Relaxed structures: amorphous SiO2/HfO2 with an oxide layer of 75% La and 25% Ge

Each slab has the added oxide between SiO2 below and HfO2 above. Learned potentials melted, quenched and relaxed it. DFT then relaxed only its middle, for up to 12 steps.

A slab (Ge2Hf24La6O109Si24), relaxed in r2SCAN:
165
Lattice="10.5 0 0 0 10.5 0 0 0 30" pbc="T T F"
O 5.676 0.878 5.414
O 5.989 3.707 5.547
O 4.788 8.552 5.63
O 7.83 5.786 5.822
O 5.156 6.067 6.177
Si 5.198 10.013 6.234
Si 5.959 2.256 6.297
Si 6.423 5.077 6.323
O -0.001 6.681 6.269
O 2.629 6.923 6.309
Si 4.192 7.309 6.536
O 2.158 2.069 6.691
O 1.403 4.589 6.686
Si 8.938 6.659 6.677
O 8.448 8.192 6.67
O 8.978 0.225 6.905
O 7.445 2.252 6.92
O 3.774 10.405 6.903
Si 1.363 6.176 7.009
O 10.113 2.678 7.212
O 6.44 9.789 7.255
O 4.737 2.256 7.397
Si 1.163 3.161 7.373
Si 3.377 1.341 7.487
Si 8.837 1.728 7.517
Si 8.029 9.513 7.463
O 6.666 4.734 7.917
O 4.245 7.67 8.134
O 8.926 6.031 8.187
O 1.363 6.406 8.637
O 6.693 7.176 8.758
O 1.645 3.34 8.928
Si 7.486 5.762 8.871
O 2.813 1.052 8.984
O 8.643 1.626 9.125
O 8.263 9.516 9.073
Si 5.213 7.354 9.374
Si 1.415 4.947 9.631
O 4.897 5.819 9.908
Si 8.158 0.359 10.072
O 4.146 3.052 10.177
O 6.543 0.671 10.354
Si 3.124 1.752 10.405
O 7.657 5.468 10.435
O 5.166 8.43 10.536
O 0.109 4.904 10.588
Si 4.199 4.591 10.679
O 2.636 5.091 10.722
O 4.031 0.614 11.25
O 9.294 7.556 11.208
O 1.868 1.924 11.344
O 1.2 8.964 11.445
O 8.8 0.239 11.54
Si 5.597 0.656 11.636
Si 8.16 6.467 11.616
Si 0.072 8.08 12.124
Si 5.587 8.224 12.08
O 4.888 4.531 12.161
Si 10.486 5.171 12.2
O 6.92 7.301 12.25
O 8.919 5.412 12.609
O 0.766 6.595 12.553
O 5.953 9.802 12.575
O 5.763 1.924 12.654
La 1.589 0.219 12.799
O 4.399 7.71 12.98
O 0.716 4.102 13.132
Si 5.014 3.259 13.257
O 10.07 8.888 13.444
O 3.535 3.169 13.799
La 2.8 5.518 13.758
La 8.435 10.456 13.911
O 8.414 2.41 14.433
O 6.079 3.808 14.362
O 0.344 0.903 14.847
La 4.701 8.956 15.023
O 2.697 10.1 14.962
La 0.016 3.273 15.163
Si 7.4 3.405 15.178
O 3.678 6.776 15.279
O 8.292 4.795 15.476
O 0.856 5.656 15.565
O 6.933 9.674 15.648
O 6.409 6.608 16.248
O 9.005 7.19 16.338
Hf 1.535 0.241 16.412
O 3.637 4.349 16.526
Si 7.883 6.022 16.484
Ge 0.264 6.879 16.597
O 7.139 2.898 16.675
O 2.937 1.548 16.946
Hf 4.5 6.084 16.921
O 0.747 8.569 16.878
O 0.339 2.036 17.212
O 4.477 8.243 17.206
La 7.102 8.896 17.842
Hf 3.638 3.003 17.979
O 7.889 5.608 18.057
O 5.482 4.783 18.403
O 0.356 6.409 18.355
Hf 7.117 3.495 18.547
O 1.935 10.041 18.53
O 9.203 10.037 18.481
O 5.446 2.313 18.598
Ge 0.31 2.992 18.678
O 9.285 3.815 18.732
O 1.812 3.931 18.726
O 3.528 6.399 18.716
O 5.256 10.126 18.652
Hf 0.225 8.589 18.994
Hf 3.798 8.57 19.043
O 9.053 7.644 19.694
O 5.511 7.674 19.746
O 3.432 1.931 19.914
O 7.498 1.963 19.863
Hf 9.019 5.715 19.881
O 1.906 7.794 19.931
O 0.267 1.83 20
Hf 1.945 5.763 19.98
Hf 5.469 0.897 20.076
Hf 5.316 5.794 20.143
Hf 8.886 0.548 20.183
Hf 2.006 0.656 20.231
O 7.18 4.851 20.495
O 7.175 10.061 20.627
O 3.634 4.827 20.698
O 0.206 4.939 20.663
O 0.188 9.875 20.668
O 3.695 9.934 20.677
O 1.935 0.672 22.297
O 5.434 0.675 22.297
O 8.927 0.677 22.298
O 1.936 5.922 22.296
O 5.433 5.925 22.295
O 8.927 5.926 22.296
O 1.939 3.396 22.488
O 5.439 3.398 22.493
O 8.939 3.4 22.494
O 1.94 8.646 22.489
O 5.44 8.649 22.494
O 8.938 8.651 22.494
Hf 0.189 4.512 22.78
Hf 3.689 4.513 22.78
Hf 7.188 4.516 22.783
Hf 0.19 9.762 22.781
Hf 3.69 9.763 22.782
Hf 7.188 9.766 22.785
Hf 1.939 1.927 23.88
Hf 5.439 1.928 23.883
Hf 8.938 1.93 23.883
Hf 1.939 7.176 23.878
Hf 5.439 7.176 23.882
Hf 8.938 7.179 23.881
O 0.186 0.633 24.25
O 0.186 5.883 24.248
O 3.689 0.633 24.253
O 7.184 0.637 24.257
O 0.192 3.075 24.306
O 3.687 3.075 24.307
O 7.19 3.078 24.309
O 3.689 5.882 24.252
O 7.184 5.886 24.255
O 0.191 8.324 24.306
O 3.688 8.324 24.307
O 7.19 8.327 24.309

A slab (Ge2Hf24La6O109Si24), relaxed in r2SCAN:
165
Lattice="10.5 0 0 0 10.5 0 0 0 29" pbc="T T F"
O 0.797 4.043 5.147
O 8.543 4.627 5.123
O 10.306 6.548 5.145
O 1.223 1.496 5.154
O 3.434 2.932 5.439
O 5.775 4.204 5.384
O 0.224 9.252 5.483
Si 10.056 5 5.628
Si 1.808 2.898 5.763
Si 1.114 0.074 5.936
Si 7.151 4.893 5.947
O 6.842 6.506 5.979
O 2.092 7.518 5.975
Si 0.482 7.724 6.027
O 2.669 10.062 5.989
Si 4.738 3.371 6.341
O 4.549 8.046 6.285
Si 3.081 8.616 6.623
Si 5.918 7.465 6.916
O 5.706 2.26 7.112
O 0.391 0.531 7.304
O 10.038 4.964 7.259
O 1.788 3.089 7.401
O 7.397 4.171 7.394
O 6.677 8.809 7.398
O 8.363 1.619 7.489
O 4.088 4.281 7.538
O 0.072 7.45 7.603
Si 7.131 2.637 7.879
Si 9.507 0.617 8.111
O 5.611 6.534 8.209
O 2.691 8.867 8.188
O 8.942 9.605 8.216
Si 2.647 4.184 8.273
O 1.87 5.605 8.263
Si 0.286 5.98 8.283
Si 7.537 9.067 8.744
O 7.008 2.473 9.479
O 7.532 7.685 9.582
O 6.818 10.267 9.59
O 9.756 0.99 9.691
Si 6.315 6.572 9.672
O 2.795 3.758 9.826
O 10.25 5.84 9.758
Si 2.427 8.973 9.763
O 1.021 9.673 10.068
O 6.902 5.211 10.2
Si 6.612 1.167 10.352
O 2.41 7.52 10.47
O 3.637 9.751 10.485
O 5.065 1.358 10.757
O 5.286 7.131 10.82
Si 10.236 10.343 10.788
La 8.856 5.023 11.221
Si 2.545 3.994 11.391
O 9.139 9.339 11.382
Si 4.169 0.296 11.579
O 7.511 1.177 11.713
O 1.329 3.03 11.885
O 1.972 5.432 11.868
Si 2.274 7.014 11.975
O 0.242 0.641 12.127
O 3.928 3.736 12.17
O 2.908 1.015 12.266
Si 5.268 6.998 12.425
Si 1.447 1.566 12.623
O 5.119 10.201 12.73
O 8.878 3.221 12.777
O 1.11 7.779 12.809
O 5.734 5.531 12.935
O 3.672 7.19 12.864
Si 7.647 2.225 12.961
O 6.231 2.981 13.161
O 6.167 8.077 13.23
Si 5.066 4.087 13.272
O 9.445 5.888 13.325
La 8.193 9.456 13.461
Ge 0.095 6.97 14.019
O 7.953 1.236 14.194
O 1.35 1.85 14.188
Ge 5.01 9.273 14.326
La 10.488 3.753 14.632
O 4.377 4.101 14.73
O 1.168 5.916 14.877
O 3.538 10.053 14.884
O 9.71 8.111 15.01
O 6.384 9.878 15.292
O 4.888 7.834 15.484
La 3.42 1.684 15.563
La 3.298 6.045 15.654
O 1.929 3.583 16.146
Hf 7.528 1.164 16.226
O 5.707 2.05 16.232
O 8.931 3.027 16.167
O 8.906 10.242 16.27
Hf 9.418 8.54 17.07
O 7.483 7.783 17.345
Hf 5.584 8.677 17.253
O 0.729 7.516 17.502
O 3.582 7.489 17.616
O 6.669 10.375 17.737
O 0.217 4.987 17.788
O 3.62 4.966 17.828
O 7.493 5.057 17.826
O 3.872 10.001 17.842
La 5.59 3.626 17.896
O 0.442 9.976 17.878
Hf 9.081 3.794 18.036
Hf 1.9 3.752 18.084
O 3.16 2.177 18.17
Hf 2.149 8.809 18.212
O 7.852 2.174 18.272
O 0.244 2.536 18.717
O 5.615 7.502 19.03
O 9.199 7.557 19.148
Hf 7.414 6.523 19.193
Hf 0.322 6.375 19.336
Hf 0.221 0.705 19.392
Hf 3.963 0.793 19.413
Hf 3.885 6.331 19.374
Hf 7.092 0.751 19.462
O 5.516 2.07 19.544
O 2.008 4.961 19.843
O 2.08 7.563 19.754
O 2.065 10.374 19.847
O 9.096 5.017 19.867
O 5.513 5.119 19.873
O 8.973 10.44 19.872
O 5.5 10.069 19.986
O 0.276 0.954 21.538
O 3.782 0.951 21.533
O 7.287 0.951 21.533
O 0.285 6.206 21.547
O 3.791 6.206 21.538
O 7.286 6.204 21.542
O 0.283 3.68 21.736
O 3.786 3.677 21.724
O 7.285 3.676 21.733
O 0.281 8.926 21.739
O 3.782 8.925 21.732
O 7.285 8.923 21.734
Hf 2.036 4.796 22.022
Hf 5.536 4.795 22.021
Hf 9.033 4.796 22.028
Hf 2.032 10.043 22.021
Hf 5.534 10.039 22.015
Hf 9.032 10.043 22.022
Hf 0.282 2.208 23.122
Hf 3.784 2.208 23.115
Hf 7.283 2.203 23.119
Hf 0.283 7.459 23.132
Hf 3.785 7.457 23.125
Hf 7.283 7.456 23.129
O 2.031 0.916 23.489
O 5.534 0.912 23.485
O 9.029 0.913 23.495
O 2.037 3.356 23.544
O 5.531 3.354 23.545
O 2.042 6.164 23.497
O 5.535 6.161 23.498
O 9.033 6.163 23.504
O 5.533 8.605 23.548
O 9.031 3.355 23.552
O 2.033 8.607 23.552
O 9.031 8.607 23.556

A slab (Ge2Hf24La6O109Si24), relaxed in r2SCAN:
165
Lattice="10.5 0 0 0 10.5 0 0 0 29" pbc="T T F"
O 4.267 8.167 5.031
O 5.078 5.465 5.085
O 4.216 2.88 5.16
O 3.462 0.288 5.274
O 9.48 2.924 5.472
O 6.843 3.628 5.524
O 1.594 2.156 5.554
Si 5.203 6.975 5.71
O 1.657 8.867 5.67
Si 3.172 1.799 5.831
Si 5.261 3.991 5.785
O 6.788 7.422 5.813
Si 3.259 9.254 5.782
O 10.28 0.239 5.907
O 8.656 5.58 5.994
O 9.494 8.159 6.043
Si 0.085 1.847 6.103
Si 8.335 3.964 6.098
Si 0.212 9.227 6.394
Si 8.275 7.118 6.475
O 4.516 6.729 7.15
O 3.427 1.845 7.442
O 4.916 3.97 7.397
O 3.715 9.208 7.352
O 0.013 2.103 7.704
O 8.313 3.641 7.679
O 0.502 9.185 8.012
O 8.092 7.309 8.095
Si 3.869 7.798 8.15
Si 4.4 2.756 8.37
Si 9.313 2.744 8.572
O 2.362 7.375 8.578
O 5.733 1.923 8.765
O 8.354 1.595 9.204
Si 1.104 8.198 9.162
O 4.856 8.161 9.376
O 10.426 7.129 9.464
Si 8.812 7.267 9.551
O 3.533 3.178 9.665
Si 6.865 1.589 9.85
O 9.896 3.583 9.803
O 6.638 0.065 10.315
O 8.508 8.688 10.263
O 8.32 6.033 10.478
O 1.671 8.9 10.509
Si 4.807 8.341 10.976
O 6.755 2.602 11.088
Si 2.904 3.03 11.148
Si 7.422 9.45 11.16
O 1.327 2.703 11.282
Si 10.329 3.304 11.325
O 4.009 7.015 11.446
O 4.173 9.756 11.435
O 0.003 10.406 11.545
O 6.307 8.36 11.633
O 5.46 4.779 11.661
O 2.904 4.55 11.767
O 3.697 1.859 11.95
O 10.201 4.802 12.017
Si 8.726 5.675 12.023
Si 1.18 9.377 12.002
O 9.417 2.207 12.111
Si 4.153 5.558 12.145
Si 6.464 3.643 12.294
O 8.121 10.219 12.434
Si 3.756 0.335 12.587
Si 9.512 0.649 12.573
O 7.79 4.517 12.623
O 8.764 6.96 12.935
O 2.195 10.391 12.88
O 0.844 8.167 12.975
O 5.973 3.005 13.655
O 3.874 5.869 13.668
La 1.329 5.865 13.768
O 4.571 0.233 13.957
O 9.96 0.4 14.082
La 8.92 8.617 14.523
O 0.796 3.75 14.993
O 10.237 6.774 15.293
O 6.497 8.997 15.345
La 4.846 7.244 15.352
La 1.398 0.816 15.5
La 6.484 3.456 15.845
O 2.412 6.556 15.752
Hf 5.24 10.498 15.92
O 0.41 9.383 16.098
Ge 10.108 3.737 16.233
O 5.254 5.231 16.239
O 3.644 1.387 16.346
O 8.611 4.686 16.309
O 3.77 9.066 16.365
O 9.773 2.005 16.544
Hf 0.918 7.57 16.584
O 6.838 1.223 16.679
La 3.534 5.111 17.806
O 0.083 4.303 17.866
Hf 8.452 1.428 18.014
O 5.003 3.135 18.026
O 9.986 7.106 18.122
O 4.807 7.189 18.063
O 8.307 9.894 18.052
O 4.975 10.384 18.139
O 2.258 3.109 18.182
O 2.201 10.451 18.242
O 7.728 3.385 18.349
O 2.114 7.216 18.266
Hf 3.622 1.646 18.393
O 7.59 7.02 18.364
Hf 8.741 5.235 18.463
Hf 3.602 8.759 18.494
Ge 8.714 8.407 18.88
O 10.241 1.58 19.253
Hf 6.122 3.399 19.708
Hf 0.939 3.455 19.654
Hf 5.993 6.87 19.73
Hf 0.951 0.012 19.806
O 4.998 5.123 19.758
Hf 0.883 6.875 19.827
Hf 6.102 10.424 19.836
O 10.185 8.802 19.856
O 7.512 1.449 20.007
O 10.092 5.219 19.997
O 4.945 1.609 20.058
O 2.126 5.164 20.133
O 4.95 8.694 20.078
O 7.456 5.17 20.17
O 2.225 8.715 20.248
O 7.502 8.673 20.234
O 2.173 1.669 20.259
O 1.07 3.411 21.874
O 6.317 3.413 21.874
O 1.069 6.913 21.872
O 6.32 6.908 21.872
O 1.07 10.413 21.872
O 6.319 10.411 21.873
O 3.597 3.415 22.073
O 8.847 3.407 22.073
O 3.598 6.913 22.071
O 8.848 6.91 22.07
O 3.597 10.413 22.073
O 8.85 10.409 22.072
Hf 2.487 1.663 22.357
Hf 7.736 1.658 22.358
Hf 2.486 5.164 22.358
Hf 7.737 5.159 22.357
Hf 2.487 8.662 22.357
Hf 7.738 8.661 22.357
Hf 5.072 3.413 23.461
Hf 10.323 3.407 23.46
Hf 5.075 6.911 23.459
Hf 10.322 6.909 23.459
Hf 5.072 10.411 23.46
Hf 10.326 10.408 23.46
O 1.121 1.66 23.83
O 6.367 1.66 23.829
O 1.121 5.162 23.831
O 6.371 5.164 23.832
O 1.121 8.66 23.83
O 6.37 8.664 23.829
O 3.927 1.665 23.885
O 9.18 1.658 23.885
O 3.93 5.165 23.884
O 9.18 5.159 23.882
O 3.929 8.661 23.884
O 9.18 8.659 23.884

A slab (Ge2Hf24La6O109Si24), relaxed in r2SCAN:
165
Lattice="10.5 0 0 0 10.5 0 0 0 30" pbc="T T F"
O 6.141 0.869 5.495
O 4.824 8.987 5.616
O 6.362 3.542 5.722
O 5.346 5.989 5.673
O 8.602 1.873 5.782
O 3.577 0.885 6.115
Si 7.016 2.098 6.122
Si 4.957 0.007 6.223
O 10.083 3.88 6.245
O 0.947 1.643 6.256
O 1.465 5.712 6.349
O 9.335 6.486 6.306
Si 5.143 7.518 6.283
Si 9.977 2.309 6.591
Si 5.979 4.816 6.651
Si 10.425 5.354 6.801
O 6.708 7.78 6.763
Si 2.174 0.802 6.936
O 1.809 9.721 6.908
O 3.753 7.246 7.146
Si 7.979 6.825 7.181
O 7.331 5.355 7.371
Si 2.366 6.455 7.5
O 6.782 2.084 7.735
O 5.356 10.391 7.821
O 5.014 4.557 7.932
O 1.222 7.476 8.045
O 9.706 1.882 8.137
Si 1.21 9.049 8.255
O 10.347 5.186 8.417
O 2.41 1.189 8.532
O 8.545 7.534 8.501
O 10.334 9.829 8.53
Si 6.513 0.741 8.592
O 2.702 5.34 8.627
O 7.905 10.429 8.61
Si 9.359 0.531 8.972
Si 4.13 4.897 9.248
O 2.013 9.128 9.682
O 3.68 3.362 9.813
Si 2.793 1.981 9.927
Si 10.199 5.258 10.042
O 6.161 1.081 10.124
Si 8.367 7.479 10.065
O 4.717 5.811 10.426
O 9.537 1.042 10.492
O 8.765 5.979 10.472
O 6.849 7.886 10.487
O 9.937 3.741 10.567
O 0.887 6.078 10.714
O 1.446 2.153 10.814
O 9.295 8.615 10.817
O 3.667 0.949 10.854
Si 10.363 2.301 11.122
Si 5.17 0.698 11.324
La 1.724 7.993 11.574
O 5.334 9.638 11.812
Si 6.33 8.357 11.94
Si 4.62 5.878 12.064
Si 9.194 8.677 12.451
O 3.221 6.391 12.628
O 5.637 7.062 12.618
O 5.52 1.566 12.666
O 9.927 2.212 12.701
O 5.006 4.437 12.663
O 9.92 7.239 12.735
O 7.62 3.564 12.885
O 7.609 8.801 12.854
O 10.024 9.776 13.21
Ge 5.983 3.176 13.349
Si 9.067 3.27 13.607
O 10.067 4.569 13.624
Si 10.043 6.179 13.947
O 3.06 9.158 13.945
O 8.622 6.293 14.69
O 0.936 6.467 14.698
La 4.322 0.237 14.865
O 5.55 2.892 14.981
La 3.552 7.274 14.984
La 8.989 0.193 15.077
O 8.764 2.623 15.053
O 1.599 2.453 15.575
O 5.18 8.821 15.807
O 8.108 8.547 16.019
O 6.781 0.553 16.191
La 1.057 4.606 16.16
Ge 8.27 6.806 16.326
O 2.819 0.424 16.732
O 0.055 0.575 16.719
Si 1.491 1.373 16.736
O 2.949 5.756 16.778
O 6.894 5.789 16.762
La 6.737 2.824 17.003
O 9.659 6.101 17.173
Hf 6.562 9.373 17.249
O 1.478 2.018 18.286
O 4.702 1.822 18.436
O 8.743 2.317 18.39
O 7.536 7.757 18.399
O 4.868 9.63 18.438
O 1.174 4.637 18.532
O 8.242 10.129 18.48
O 4.698 6.968 18.663
Hf 3.275 0.389 18.834
Hf 9.964 0.558 18.833
O 5.608 4.226 18.75
Hf 2.919 5.958 18.827
Hf 6.486 6.013 18.785
O 1.276 7.175 18.769
O 1.328 10.046 18.797
Hf 10.105 5.83 19.158
O 8.185 4.974 19.314
O 3.169 4.301 20.029
Hf 4.805 2.948 20.062
Hf 1.418 3.182 20.076
Hf 8.519 3.171 20.186
Hf 4.842 8.434 20.198
Hf 1.285 8.598 20.206
Hf 8.127 8.716 20.18
O 3.168 9.579 20.4
O 9.949 9.666 20.362
O 3.038 1.768 20.527
O 10.173 1.815 20.522
O 10.271 4.325 20.531
O 6.674 2.312 20.58
O 6.543 6.978 20.632
O 3.043 7.072 20.636
O 9.944 7.175 20.597
O 6.464 9.595 20.569
O 1.333 2.996 22.284
O 4.827 2.998 22.282
O 8.335 2.995 22.281
O 1.332 8.245 22.279
O 4.827 8.247 22.279
O 8.334 8.246 22.277
O 1.336 0.469 22.474
O 4.835 0.473 22.473
O 8.336 0.47 22.475
O 1.337 5.718 22.475
O 4.834 5.721 22.474
O 8.336 5.719 22.469
Hf 3.084 1.59 22.767
Hf 6.586 1.587 22.765
Hf 10.087 1.587 22.767
Hf 3.085 6.838 22.765
Hf 6.587 6.837 22.76
Hf 10.087 6.836 22.762
Hf 1.336 4.252 23.868
Hf 4.835 4.255 23.865
Hf 8.337 4.253 23.862
Hf 1.335 9.501 23.864
Hf 4.834 9.504 23.863
Hf 8.336 9.5 23.862
O 3.084 2.962 24.239
O 6.584 2.963 24.233
O 10.086 2.96 24.237
O 3.082 8.212 24.235
O 6.585 8.211 24.228
O 10.084 8.209 24.231
O 10.086 0.15 24.294
O 3.086 0.153 24.293
O 6.585 0.151 24.292
O 3.087 5.404 24.295
O 6.588 5.403 24.289
O 10.084 5.403 24.291

A slab (Ge2Hf24La6O109Si24), relaxed in r2SCAN:
165
Lattice="10.5 0 0 0 10.5 0 0 0 29" pbc="T T F"
O 1.266 4.502 5.068
O 9.204 5.132 5.245
O 0.423 7.21 5.177
O 2.024 1.841 5.394
O 6.231 4.824 5.433
O 7.524 7.031 5.502
O 1.295 9.807 5.461
Si 0.225 5.643 5.633
O 9.134 9.117 5.616
O 6.347 9.361 5.583
O 3.734 3.728 5.777
Si 7.704 5.474 5.84
Si 2.143 3.384 5.897
Si 0.193 8.676 5.902
O 3.873 10.435 5.985
Si 2.305 0.413 6.127
Si 7.675 8.526 6.063
Si 4.957 4.532 6.462
Si 5.14 9.681 6.658
O 4.251 5.845 7.1
O 0.579 5.734 7.227
O 1.551 3.405 7.439
O 7.866 5.01 7.388
O 4.654 8.32 7.397
O 0.396 8.59 7.493
O 2.048 0.667 7.711
O 5.615 3.677 7.678
O 7.579 8.41 7.689
O 5.914 10.472 7.86
O 7.849 2.363 8.128
Si 7.139 3.821 8.208
Si 4.088 7.032 8.187
O 10.199 1.142 8.323
Si 1.022 4.642 8.351
O 2.556 7.418 8.538
Si 7.001 9.549 8.683
Si 1.189 8.236 8.841
Si 8.781 1.387 8.976
Si 1.122 0.721 9.053
O 8.172 10.45 9.243
O 10.179 4.715 9.348
O 5.186 6.618 9.345
O 2.312 4.878 9.383
O 1.247 9.664 9.6
O 8.083 6.613 9.741
O 7.064 4.086 9.809
O 0.286 7.242 9.791
O 6.456 8.739 9.961
Si 9.594 6.124 10.107
Si 6.517 7.122 10.213
O 1.199 1.704 10.301
O 3.737 2.845 10.405
O 8.69 2.085 10.458
Si 2.949 4.211 10.765
Si 7.351 2.957 10.941
O 6.131 1.904 11.052
O 2.995 8.364 11.393
Si 4.566 1.978 11.48
O 4.041 0.451 11.575
O 9.785 5.883 11.694
O 1.657 4.197 11.759
O 3.857 5.102 11.784
O 6.422 6.77 11.755
La 10.396 2.911 11.973
La 1.756 6.649 12.191
Si 3.28 9.676 12.219
O 7.893 3.611 12.266
O 1.865 10.163 12.899
O 4.506 2.669 12.957
La 7.788 5.781 13.208
O 4.301 9.276 13.495
O 10.467 1.288 13.893
Hf 4.154 4.51 13.919
O 3.721 6.573 13.858
O 9.907 4.004 14.141
Si 1.351 0.494 14.194
O 1.125 7.263 14.383
Si 4.405 7.902 14.401
O 6.004 4.845 14.567
O 2.543 1.482 14.656
La 5.268 1.1 14.799
O 7.274 2.292 14.832
O 5.91 7.64 14.841
O 2.386 4.361 15.066
Hf 9.208 2.41 15.246
O 8.607 6.837 15.241
O 1.093 9.975 15.432
Ge 1.646 8.352 15.629
O 4.554 3.163 15.696
La 0.008 5.48 15.813
O 3.485 8.401 15.752
Hf 2.5 2.754 16.243
O 6.228 9.866 16.185
Hf 6.557 3.84 16.358
O 8.603 3.938 16.439
Hf 7.194 7.579 16.355
O 0.498 2.547 16.709
O 8.882 1.031 16.817
O 3.781 0.925 17.024
O 0.718 7.838 16.976
O 6.4 1.865 17.219
O 6.759 5.754 17.158
O 8.084 9.007 17.52
Hf 4.637 9.325 17.523
Ge 7.345 0.28 17.561
O 1.777 5.916 17.979
O 5.553 7.664 18.085
O 9.62 6.461 18.187
O 2.979 3.201 18.264
O 5.52 3.918 18.351
O 2.937 8.988 18.379
Hf 4.732 1.93 18.468
Hf 9.759 1.98 18.497
Si 0.678 7.079 18.494
O 5.768 0.016 18.675
Hf 5.735 5.805 18.99
O 8.364 3.267 19.062
O 8.287 0.55 19.194
O 0.368 3.647 19.284
Hf 2.196 4.653 19.448
O 0.589 8.496 19.407
Hf 9.245 4.912 19.527
La 8.732 8.746 19.628
Hf 2.045 10.133 19.623
O 0.488 0.866 19.785
O 3.905 5.808 19.918
O 3.641 0.926 19.959
O 7.506 6.148 19.977
O 0.574 6.078 20.058
O 2.2 4.787 21.632
O 5.704 4.779 21.636
O 9.2 4.782 21.633
O 2.195 10.033 21.632
O 5.702 10.03 21.638
O 9.192 10.033 21.636
O 2.201 2.057 21.834
O 5.701 2.054 21.841
O 9.198 2.058 21.836
O 2.199 7.31 21.818
O 5.697 7.303 21.826
O 9.196 7.307 21.822
Hf 0.448 0.943 22.122
Hf 3.948 0.943 22.128
Hf 7.449 0.94 22.129
Hf 0.447 6.192 22.11
Hf 3.946 6.19 22.116
Hf 7.448 6.188 22.116
Hf 2.201 3.529 23.218
Hf 5.702 3.525 23.223
Hf 9.202 3.528 23.22
Hf 2.197 8.773 23.212
Hf 5.699 8.771 23.216
Hf 9.197 8.772 23.215
O 0.452 2.377 23.649
O 0.45 4.818 23.584
O 3.948 4.816 23.588
O 7.452 4.816 23.591
O 0.448 7.622 23.638
O 3.945 7.621 23.642
O 7.447 7.619 23.643
O 0.443 10.062 23.587
O 3.943 10.061 23.59
O 7.446 10.06 23.596
O 3.95 2.377 23.655
O 7.452 2.375 23.657

A slab (Ge2Hf24La6O109Si24), relaxed in r2SCAN:
165
Lattice="10.5 0 0 0 10.5 0 0 0 30" pbc="T T F"
O 4.432 2.27 5.441
O 1.666 3.479 5.558
O 6.175 0.134 5.726
O 9.395 3.806 5.785
O 7.003 2.709 5.859
O 8.606 9.774 6.11
Si 5.783 1.675 6.168
Si 3.135 2.977 6.174
O 7.207 5.324 6.401
O 6.801 7.912 6.383
O 0.163 8.031 6.433
Si 0.353 3.848 6.509
Si 7.929 3.869 6.511
Si 7.053 9.508 6.552
O 0.58 0.2 6.666
O 3.737 4.37 6.739
Si 10.016 9.482 6.849
O 2.503 6.864 6.886
O 0.433 5.36 7.126
O 2.725 1.775 7.179
Si 6.63 6.561 7.288
Si 0.928 6.899 7.339
Si 3.577 5.791 7.485
O 5.041 6.431 7.576
Si 1.262 1.297 7.669
O 0.365 2.667 7.656
O 5.627 1.62 7.802
O 8.175 3.65 8.098
O 6.676 9.743 8.125
O 9.646 9.429 8.417
O 7.392 6.573 8.732
Si 6.426 0.661 8.86
O 2.892 5.455 8.916
O 0.65 7.372 8.894
O 1.536 0.612 9.098
O 7.923 1.244 9.123
Si 8.695 2.619 9.412
Si 10.101 8.436 9.622
O 10.104 1.874 10.01
O 5.665 0.599 10.236
Si 7.341 7.228 10.223
Si 0.598 0.632 10.417
O 8.908 7.651 10.417
O 6.387 8.528 10.396
Si 2.798 5.83 10.479
O 2.853 7.466 10.645
O 0.125 9.569 10.675
O 8.321 3.355 10.835
O 4.156 5.234 11.164
O 1.426 5.355 11.176
Si 5.779 9.803 11.169
O 6.676 6.177 11.281
O 4.225 9.584 11.503
O 1.536 0.829 11.749
Si 3.444 8.256 11.905
Si 5.27 5.917 12.146
Si 9.002 2.988 12.299
O 6.675 10.185 12.438
O 9.234 1.359 12.488
O 10.445 3.698 12.459
Si 0.813 5.068 12.691
O 4.456 7.275 12.688
O 2.273 8.852 12.897
Si 1.949 10.488 13.077
O 5.654 5.08 13.425
O 10.354 6.182 13.387
O 7.155 7.796 13.463
O 8.081 3.435 13.554
O 3.247 0.687 13.734
O 2.094 4.957 13.667
Si 6.979 9.317 13.775
Ge 9.571 0.64 14.034
O 5.766 1.911 14.112
La 7.976 5.836 14.116
O 0.663 10.417 14.078
O 8.38 9.877 14.433
Ge 4.747 0.636 14.681
La 3.871 3.864 14.802
O 5.652 9.593 14.752
La 1.833 7.201 15.028
Hf 7.357 2.596 15.406
O 9.337 1.573 15.469
O 6 3.902 15.994
O 3.51 5.904 15.962
O 7.046 6.476 16.116
O 4.129 1.246 16.206
O 3.146 8.787 16.285
O 6.665 1.155 16.636
O 8.499 3.917 16.588
O 0.507 8.281 16.635
O 2.411 3.539 16.7
La 5.203 7.934 16.974
La 9.206 9.921 17.134
Si 5.249 1.291 17.434
Hf 7.004 5.075 17.42
O 7.363 8.781 17.737
Hf 3.071 4.975 17.84
Hf 1.956 8.823 17.916
La 10.403 2.974 17.969
O 5.162 5.746 18.13
O 5.145 2.641 18.318
O 2.635 6.931 18.337
O 4.919 0.041 18.386
O 0.858 0.087 18.383
O 8.735 1.269 18.387
O 1.169 4.862 18.776
O 8.03 6.252 18.775
O 5.248 8.094 19.437
O 0.773 8.146 19.575
Hf 7.523 8.289 19.631
O 9.077 3.583 19.686
O 3.671 4.506 19.833
O 9.182 9.515 19.843
O 2.767 9.588 19.916
Hf 1.376 6.334 20.127
O 6.346 4.512 20.238
Hf 4.959 6.191 20.197
Hf 8.296 0.9 20.257
Hf 4.958 2.985 20.277
Hf 0.779 10.059 20.331
Hf 4.643 10.116 20.341
O 6.734 9.921 20.442
Hf 8.335 5.164 20.461
O 3.674 1.486 20.762
O 10.214 1.262 20.866
O 6.588 1.869 20.874
O 10.001 6.367 20.893
O 3.172 6.844 20.954
O 6.815 6.852 20.963
O 1.402 0.204 22.51
O 4.903 0.208 22.51
O 8.409 0.203 22.511
O 1.401 5.454 22.511
O 4.9 5.456 22.509
O 8.409 5.455 22.511
O 1.401 2.732 22.706
O 4.898 2.735 22.703
O 8.399 2.732 22.708
O 1.398 7.982 22.709
O 4.898 7.983 22.706
O 8.395 7.981 22.709
Hf 3.149 1.62 22.993
Hf 6.648 1.622 22.994
Hf 10.15 1.619 22.994
Hf 3.147 6.871 22.995
Hf 6.646 6.871 22.996
Hf 10.147 6.869 22.996
Hf 1.401 4.205 24.095
Hf 4.899 4.206 24.093
Hf 8.402 4.206 24.095
Hf 1.399 9.456 24.096
Hf 4.898 9.457 24.095
Hf 8.399 9.455 24.095
O 10.151 0.249 24.468
O 3.148 0.251 24.466
O 6.651 0.251 24.465
O 3.151 3.06 24.52
O 6.647 3.061 24.519
O 10.15 3.059 24.517
O 3.149 5.502 24.468
O 6.65 5.5 24.465
O 10.151 5.5 24.47
O 3.149 8.311 24.521
O 6.644 8.309 24.523
O 10.146 8.309 24.52
